Relaxed structures: MgS0.4375Se0.5625/Cd0.125Mg0.875S0.625Se0.375 on GaAs(001)

Each layer is strained to the substrate's lattice, and an alloy is one quasirandom cell.

Bulk Cd0.125Mg0.875S0.625Se0.375, strained in its (001) plane (2 Cd, 14 Mg, 10 S and 6 Se atoms), relaxed in r2SCAN+rVV10:
32
Lattice="7.9917 0 0 0 7.9917 0 0 0 11.8878" pbc="T T T"
Mg 7.99 0.061 0.816
Mg 7.987 3.932 0.794
Mg 3.998 0.001 0.877
Mg 3.997 3.995 0.875
S 6.014 0.03 2.248
S 1.978 0.019 2.254
S 1.972 3.975 2.26
S 6.017 3.967 2.255
Mg 1.938 5.995 3.65
Mg 6.054 5.996 3.602
Mg 1.997 1.995 3.709
Mg 5.994 1.995 3.703
S 4.007 1.931 5.11
S 7.98 1.941 5.109
Se 4.016 6.046 5.112
S 7.971 6.056 5.099
Mg 7.934 0.001 6.594
Cd 7.936 4.003 6.58
Mg 4.055 0.061 6.676
Cd 4.053 3.932 6.655
Se 1.974 0.045 8.132
S 6.019 0.004 8.132
Se 1.973 4.002 8.232
S 6.021 3.952 8.243
Mg 6.055 1.946 9.65
Mg 5.996 5.997 9.569
Mg 1.998 6.049 9.705
Mg 1.935 1.995 9.765
Se 4.023 1.994 11.198
S 7.963 1.986 11.2
Se 4.032 5.999 11.2
Se 7.956 6.003 11.201

A superlattice of the two layers (2 Cd, 46 Mg, 26 S and 22 Se atoms), relaxed in r2SCAN:
96
Lattice="7.9917 0 0 0 7.9917 0 0 0 35.8604" pbc="T T T"
Mg 7.99 3.997 0.623
Mg 0.054 0.002 0.677
Mg 3.942 0.069 0.747
Mg 4.001 3.933 0.689
S 1.976 0.023 2.203
Se 6.016 0.023 2.228
Se 1.977 3.974 2.208
Se 6.017 3.973 2.228
Mg 1.932 1.936 3.738
Mg 1.998 6.057 3.668
Mg 6.059 1.996 3.836
Mg 5.994 5.995 3.765
S 0.035 1.99 5.285
Se 3.961 1.991 5.284
Se 0.035 5.999 5.287
Se 3.961 6 5.288
Mg 0.065 0.065 6.787
Mg 0.066 3.928 6.781
Mg 3.934 0.002 6.864
Mg 3.924 3.993 6.852
S 1.975 0.023 8.317
Se 6.02 0.021 8.312
S 1.972 3.972 8.319
Se 6.014 3.972 8.316
Mg 1.928 5.995 9.709
Mg 1.994 1.995 9.785
Mg 6.058 5.999 9.845
Mg 5.995 1.988 9.913
S 0.038 1.982 11.271
S 3.957 1.981 11.267
S 0.039 6.008 11.27
Se 3.953 6.01 11.268
Mg 0.07 0 12.726
Mg 3.983 3.93 12.733
Mg 0.017 3.995 12.665
Mg 3.925 0.067 12.796
Se 6.017 3.972 14.248
S 1.975 0.022 14.272
Se 6.015 0.021 14.252
Se 1.977 3.972 14.275
Mg 1.997 6.054 15.734
Mg 1.928 1.937 15.806
Mg 5.993 5.991 15.792
Mg 6.059 1.998 15.861
S 0.014 1.991 17.331
Se 3.978 1.995 17.327
Se 0.017 5.995 17.333
Se 3.978 5.994 17.335
Mg 0.008 0.062 18.829
Mg 0.017 3.927 18.827
Mg 3.988 0.002 18.896
Mg 3.979 3.99 18.902
S 1.976 0.02 20.289
S 6.016 0.022 20.257
S 1.974 3.969 20.318
S 6.017 3.97 20.27
Mg 6.06 5.999 21.642
Mg 5.996 1.987 21.719
Mg 1.932 6.002 21.69
Mg 1.995 1.982 21.761
S 4.016 1.932 23.147
S 7.97 1.935 23.15
S 7.97 6.059 23.146
Se 4.017 6.054 23.151
Mg 7.928 0.001 24.647
Cd 7.939 3.999 24.632
Mg 4.061 0.069 24.721
Cd 4.051 3.937 24.703
Se 1.976 0.035 26.183
S 6.018 0.016 26.189
Se 1.974 3.988 26.295
S 6.021 3.966 26.299
Mg 5.998 6.011 27.63
Mg 6.064 1.963 27.704
Mg 1.933 1.977 27.829
Mg 2 6.042 27.764
Se 4.031 1.99 29.258
S 7.96 1.988 29.263
Se 4.035 6.004 29.265
Se 7.957 6.005 29.266
Mg 7.975 3.93 30.749
Mg 4.009 0.005 30.837
Mg 7.979 0.067 30.768
Mg 4.011 3.993 30.824
S 1.976 0.023 32.2
S 6.017 0.025 32.229
S 1.974 3.974 32.192
S 6.018 3.972 32.235
Mg 1.933 5.992 33.584
Mg 6.062 6 33.607
Mg 1.995 2.001 33.652
Mg 5.998 1.991 33.686
S 0.013 1.988 35.09
S 3.984 1.986 35.085
S 0.012 6.008 35.087
Se 3.987 6.009 35.086
